Relaxed surfaces of TeSb2O8 (P21/c)

Miller indices refer to the conventional cell with roughly a = 9.9 Å, b = 4.9 Å, c = 5.3 Å, beta = 95.5°. A slab's termination, or an adsorbate's site, needn't be the most stable one. Unless it was free, the lattice is the bulk crystal's, which may come from another functional.

A (100) slab (32 O, 8 Sb and 4 Te atoms), relaxed in r2SCAN:
44
Lattice="4.848 0 0 0 5.3525 0 0 0 32.5641" pbc="T T F"
O 0.914 0.513 7.077
O 1.51 3.19 7.077
Sb 2.328 1.599 7.865
O 3.985 2.577 7.883
Sb 0.096 4.276 7.865
O 3.287 5.253 7.883
O 1.682 1.72 9.668
O 0.742 4.396 9.668
O 3.907 0.742 10.836
O 3.365 3.418 10.836
Te 2.424 1.829 11.415
Te 0 4.505 11.415
O 1.496 0.225 11.969
O 0.928 2.902 11.969
O 3.181 1.931 13.174
O 4.091 4.607 13.174
O 0.76 1.277 14.496
O 1.664 3.953 14.496
Sb 2.373 2.246 14.896
Sb 0.051 4.922 14.896
O 3.24 0.592 15.683
O 4.032 3.269 15.683
O 1.608 2.212 16.881
O 0.816 4.888 16.881
Sb 2.475 0.558 17.668
Sb 4.797 3.234 17.668
O 4.088 1.527 18.068
O 3.184 4.204 18.068
O 1.667 0.873 19.39
O 0.757 3.549 19.39
O 3.352 2.579 20.595
O 3.92 5.255 20.595
Te 2.424 0.975 21.149
Te 0 3.651 21.149
O 0.941 2.062 21.728
O 1.483 4.738 21.728
O 3.166 1.084 22.896
O 4.106 3.76 22.896
O 0.863 0.227 24.681
Sb 2.52 1.205 24.699
O 1.561 2.903 24.681
Sb 4.752 3.881 24.699
O 3.934 2.291 25.487
O 3.338 4.967 25.487

A (011) slab (48 O, 12 Sb and 6 Te atoms), relaxed in r2SCAN with the first 24 atoms held:
66
Lattice="7.2216 0 0 -0.6296 9.7567 0 0 0 24.8014" pbc="T T F"
O 0.45 4.988 10.487
O 2.983 6.167 10.727
O 4.274 8.693 11.035
O 0.488 0.014 11.164
O 1.78 2.539 11.472
O 4.312 3.718 11.712
O 5.576 6.101 11.849
O 0.867 7.402 12.171
Sb 0.093 5.661 12.447
Sb 3.775 5.666 12.369
O 5.254 1.159 12.51
O 2.238 9.691 12.522
O 6.828 3.648 12.919
O 1.902 4.849 12.867
Te 0.439 9.127 12.893
Te 4.05 9.127 12.893
Sb 1.415 2.836 13.339
O 3.475 7.338 13.276
O 5.863 8.562 13.264
Sb 4.955 2.831 13.417
O 0.641 1.094 13.615
O 3.154 2.395 13.938
O 4.417 4.778 14.074
O -0.272 5.957 14.314
O 6.663 7.271 7.256
O 0.262 8.391 7.438
O 3.986 0.863 7.744
O 4.761 2.052 7.843
O 1.8 6.17 7.992
O 0.256 3.972 8.186
O 4.111 7.707 8.497
Sb -0.04 5.859 8.694
O 5.124 5.035 8.842
O 6.179 0.086 8.94
O 1.271 1.305 8.876
Sb 3.402 5.96 8.924
O 2.861 3.853 9.258
Te 0.093 9.243 9.328
Te 3.733 9.43 9.348
O 1.955 8.747 9.526
Sb 4.59 2.944 9.68
Sb 0.934 3.024 9.786
O -0.35 7.432 9.843
O 3.878 1.272 10.296
O 6.34 2.599 10.326
O 1.004 8.461 14.582
O 3.76 9.509 14.822
O 5.778 2.324 15.035
O 1.106 3.52 15.301
O 2.365 6.075 15.484
Sb 4.109 5.476 15.894
Sb 0.583 5.455 15.972
O 4.792 7.184 15.993
O 1.734 1.012 16.207
Te 0.62 8.971 16.342
O 6.085 9.616 16.365
O 5.917 4.723 16.476
Te 4.178 9.03 16.675
Sb 5.4 2.739 16.839
O 3.698 3.79 16.824
O 0.086 7.195 16.809
O 2.23 8.594 17.212
O 4.401 1.186 17.254
Sb 1.608 2.725 17.44
O 1.19 4.698 17.61
O 6.882 2.417 17.927

A (111) slab (64 O, 16 Sb and 8 Te atoms), relaxed in r2SCAN:
88
Lattice="7.2216 0 0 2.6249 10.5926 0 0 0 27.4701" pbc="T T F"
O 5.022 5.346 6.996
O 9.73 10.492 6.966
Sb 7.248 3.747 7.292
O 5.156 3.944 7.305
O 3.394 7.858 7.402
Te 2.919 9.467 8.347
O 0.7 2.259 8.406
O 6.042 7.494 8.386
O 4.894 9.966 8.415
Sb 4.315 6.524 8.469
O 8.326 8.614 8.6
O 7.175 4.98 8.771
O 2.635 5.603 8.841
O 4.573 0.426 9.013
Te 6.562 9.22 8.975
O 3.495 3.079 9.307
O 9.811 10.527 9.927
O 3.638 7.97 9.997
O 4.845 5.351 10.095
Sb 0.654 1.725 10.26
O 6.057 2.647 10.292
Sb 2.961 4.569 10.435
Sb 4.173 1.709 10.451
Sb 6.631 4.678 10.571
O 2.369 1.042 10.733
O 1.179 3.716 10.755
O 6.366 8.987 10.798
O 7.365 6.44 10.897
O 4.999 0.637 11.781
O 3.703 3.293 11.838
O 2.752 5.967 11.759
O 8.774 8.43 11.84
Te 3.368 7.773 11.966
O 5.167 7.111 12.243
Te 6.995 7.749 12.197
O 3.938 9.573 12.258
O 7.551 1.682 12.427
O 6.226 4.353 12.417
O 6.56 9.14 13.396
O 2.857 1.193 13.526
O 1.586 3.895 13.466
O 7.56 6.581 13.593
Sb 0.995 0.265 13.694
Sb 4.695 0.306 13.652
Sb 3.322 3.225 13.818
Sb 7.022 3.266 13.776
O 5.16 2.337 13.944
O 3.082 7.543 13.877
O 9.056 10.229 14.004
O 4.082 4.983 14.074
O 0.466 1.849 15.043
O 4.416 9.771 15.053
O 6.704 4.551 15.212
O 5.475 7.012 15.227
Te 3.647 6.375 15.273
Te 7.274 6.351 15.504
O 4.314 0.238 15.632
O 1.868 5.694 15.63
O 3.019 2.894 15.689
O 7.89 8.157 15.711
O 3.277 7.684 16.573
O 5.648 2.489 16.737
O 4.276 5.136 16.672
O 9.463 10.407 16.716
Sb 4.011 9.445 16.899
Sb 3.844 1.821 17.019
Sb 7.681 9.554 17.035
O 1.961 0.883 17.178
Sb 7.363 1.806 17.21
O 5.797 8.772 17.375
O 8.052 3.597 17.543
O 7.004 6.153 17.473
O 4.522 0.452 18.163
O 3.444 3.105 18.457
Te 4.08 4.903 18.496
O 8.007 8.52 18.629
O 3.467 9.143 18.699
O 2.316 5.51 18.87
Sb 6.327 7.599 19.001
O 7.317 1.272 19.064
O 5.748 4.157 19.055
Te 7.723 4.657 19.123
O 4.6 6.63 19.085
O 7.248 6.265 20.068
O 5.486 10.179 20.165
Sb 3.394 10.377 20.178
O 0.912 3.631 20.504
O 5.62 8.778 20.474
